Relaxed structures: Pt(001) on LiF(110) (rock salt structure)

The metal film is strained to fit the substrate, and the learned potential PET-MAD placed it. DFT then relaxed the substrate's upper half and the film's two nearest planes, with the rest of the film rigid.

The interface (36 F, 36 Li and 36 Pt atoms), relaxed in r2SCAN+rVV10:
108
Lattice="-8.4285 0 0 -2.8095 -7.9465 0 0 0 26.4975" pbc="T T F"
F -8.432 -5.959 5.5
F -5.622 -5.959 5.5
F -2.813 -5.959 5.5
F -8.432 -1.986 5.5
F -5.622 -1.986 5.5
F -2.813 -1.986 5.5
Li -8.429 -3.98 5.62
Li -5.62 -3.98 5.62
Li -2.81 -3.98 5.62
Li -8.429 -0.006 5.62
Li -5.62 -0.006 5.62
Li -2.81 -0.006 5.62
Li -9.837 -5.962 6.802
Li -7.028 -5.962 6.802
Li -4.218 -5.962 6.802
Li -7.028 -1.989 6.802
Li -4.218 -1.989 6.802
Li -1.409 -1.989 6.802
F -9.836 -7.945 6.854
F -7.026 -7.945 6.854
F -4.217 -7.945 6.854
F -7.026 -3.972 6.854
F -4.217 -3.972 6.854
F -1.407 -3.972 6.854
F -8.428 -5.96 8.313
F -5.619 -5.96 8.313
F -2.809 -5.96 8.313
Li -8.428 -3.973 8.313
Li -5.619 -3.973 8.313
Li -2.809 -3.973 8.313
F -8.428 -1.987 8.313
F -5.619 -1.987 8.313
F -2.809 -1.987 8.313
Li -5.619 0 8.313
Li -2.809 0 8.313
Li 0 0 8.313
Li -9.837 -5.97 9.664
Li -7.026 -5.964 9.666
Li -4.215 -5.964 9.668
F -7.021 -3.971 9.679
F -4.213 -3.972 9.67
F -1.406 -3.973 9.68
Li -7.022 -1.976 9.667
Li -4.213 -1.983 9.672
Li -1.403 -1.981 9.672
F -7.024 -0.001 9.682
F -4.212 0 9.714
F -1.408 -0.003 9.712
F -8.434 -5.964 11.117
F -5.626 -5.976 11.13
F -2.83 -5.978 11.121
Li -8.425 -3.969 11.121
Li -5.612 -3.964 11.126
Li -2.808 -3.978 11.129
F -8.422 -1.982 11.129
F -5.596 -1.968 11.129
F -2.803 -1.972 11.143
Li -8.441 -7.94 11.173
Li -8.426 -0.009 11.178
Li -2.811 -0.002 11.174
F -9.837 -7.942 12.436
Li -9.863 -5.941 12.381
Li -7.046 -5.876 12.38
Li -4.235 -5.892 12.396
F -9.817 -3.985 12.411
F -7.021 -3.969 12.404
F -4.208 -3.978 12.379
Li -4.195 -2.063 12.418
Li -1.379 -2.062 12.411
Li -6.99 -2.007 12.4
F -7.014 -7.895 12.547
F -1.432 -0.044 12.539
Pt -7.039 -7.45 14.861
Pt -1.69 -0.414 14.892
Pt -9.53 -6.606 15.04
Pt -6.047 -4.846 14.995
Pt -8.573 -3.981 14.973
Pt -2.641 -3.04 15.01
Pt -7.634 -1.361 15.04
Pt -3.556 -5.704 15.062
Pt -5.143 -2.196 15.052
Pt -5.289 -6.633 16.945
Pt -7.767 -5.76 16.942
Pt -3.39 -1.274 16.933
Pt -2.799 -7.514 16.972
Pt -1.829 -4.833 16.984
Pt -4.343 -3.958 16.99
Pt -6.861 -3.109 16.98
Pt -0.921 -2.194 16.964
Pt -5.894 -0.427 16.971
Pt -6.992 -7.503 18.947
Pt -9.489 -6.62 18.947
Pt -3.558 -5.737 18.947
Pt -6.055 -4.854 18.947
Pt -8.552 -3.971 18.947
Pt -2.621 -3.088 18.947
Pt -5.119 -2.205 18.947
Pt -7.616 -1.322 18.947
Pt -1.685 -0.439 18.947
Pt -2.777 -7.502 20.91
Pt -5.275 -6.62 20.91
Pt -7.772 -5.737 20.91
Pt -1.841 -4.854 20.91
Pt -4.338 -3.971 20.91
Pt -6.836 -3.088 20.91
Pt -0.904 -2.205 20.91
Pt -3.402 -1.322 20.91
Pt -5.899 -0.439 20.91

The substrate's slab alone (36 F and 36 Li atoms), relaxed in r2SCAN+rVV10:
72
Lattice="-8.4285 0 0 -2.8095 -7.9465 0 0 0 26.4975" pbc="T T F"
F -8.432 -5.959 5.5
F -5.622 -5.959 5.5
F -2.813 -5.959 5.5
F -8.432 -1.986 5.5
F -5.622 -1.986 5.5
F -2.813 -1.986 5.5
Li -8.429 -3.98 5.62
Li -5.62 -3.98 5.62
Li -2.81 -3.98 5.62
Li -8.429 -0.006 5.62
Li -5.62 -0.006 5.62
Li -2.81 -0.006 5.62
Li -9.837 -5.962 6.802
Li -7.028 -5.962 6.802
Li -4.218 -5.962 6.802
Li -7.028 -1.989 6.802
Li -4.218 -1.989 6.802
Li -1.409 -1.989 6.802
F -9.836 -7.945 6.854
F -7.026 -7.945 6.854
F -4.217 -7.945 6.854
F -7.026 -3.972 6.854
F -4.217 -3.972 6.854
F -1.407 -3.972 6.854
F -8.428 -5.96 8.313
F -5.619 -5.96 8.313
F -2.809 -5.96 8.313
Li -8.428 -3.973 8.313
Li -5.619 -3.973 8.313
Li -2.809 -3.973 8.313
F -8.428 -1.987 8.313
F -5.619 -1.987 8.313
F -2.809 -1.987 8.313
Li -5.619 0 8.313
Li -2.809 0 8.313
Li 0 0 8.313
Li -9.835 -5.96 9.657
Li -7.026 -5.96 9.657
Li -4.216 -5.96 9.657
F -7.026 -3.973 9.681
F -4.216 -3.973 9.681
F -1.407 -3.973 9.681
Li -7.026 -1.987 9.657
Li -4.216 -1.987 9.657
Li -1.407 -1.987 9.657
F -7.025 0 9.681
F -4.216 0 9.681
F -1.406 0 9.681
F -8.431 -5.96 11.12
F -5.622 -5.96 11.12
F -2.812 -5.96 11.12
F -8.431 -1.987 11.12
F -5.622 -1.987 11.12
F -2.812 -1.987 11.12
Li -8.431 -3.974 11.184
Li -5.622 -3.974 11.184
Li -2.813 -3.974 11.184
Li -5.622 -0.001 11.184
Li -2.812 0 11.184
Li -0.003 -0.001 11.184
Li -9.836 -5.96 12.353
Li -7.027 -5.96 12.353
Li -4.217 -5.96 12.353
Li -7.027 -1.987 12.353
Li -4.217 -1.987 12.353
Li -1.408 -1.987 12.353
F -7.027 -3.974 12.469
F -4.218 -3.974 12.469
F -1.408 -3.974 12.469
F -7.027 -0.001 12.469
F -4.218 -0.001 12.468
F -1.408 -0.001 12.468

The strained film alone (36 Pt atoms), relaxed in r2SCAN+rVV10:
36
Lattice="-8.4285 0 0 -2.8095 -7.9465 0 0 0 26.4975" pbc="T T F"
Pt -7.055 -7.51 14.771
Pt -9.553 -6.627 14.771
Pt -3.621 -5.744 14.771
Pt -6.119 -4.861 14.771
Pt -8.616 -3.978 14.771
Pt -2.685 -3.095 14.771
Pt -5.182 -2.212 14.771
Pt -7.68 -1.329 14.771
Pt -1.748 -0.446 14.771
Pt -2.839 -7.508 16.732
Pt -5.337 -6.625 16.732
Pt -7.834 -5.742 16.732
Pt -1.903 -4.859 16.732
Pt -4.4 -3.976 16.732
Pt -6.897 -3.093 16.732
Pt -0.966 -2.21 16.732
Pt -3.463 -1.327 16.732
Pt -5.961 -0.445 16.732
Pt -7.051 -7.505 18.716
Pt -9.549 -6.622 18.716
Pt -3.618 -5.739 18.716
Pt -6.115 -4.857 18.716
Pt -8.612 -3.974 18.716
Pt -2.681 -3.091 18.716
Pt -5.178 -2.208 18.716
Pt -7.676 -1.325 18.716
Pt -1.745 -0.442 18.716
Pt -2.837 -7.505 20.679
Pt -5.334 -6.622 20.679
Pt -7.832 -5.739 20.679
Pt -1.901 -4.856 20.679
Pt -4.398 -3.973 20.679
Pt -6.895 -3.091 20.679
Pt -0.964 -2.208 20.679
Pt -3.461 -1.325 20.679
Pt -5.959 -0.442 20.679
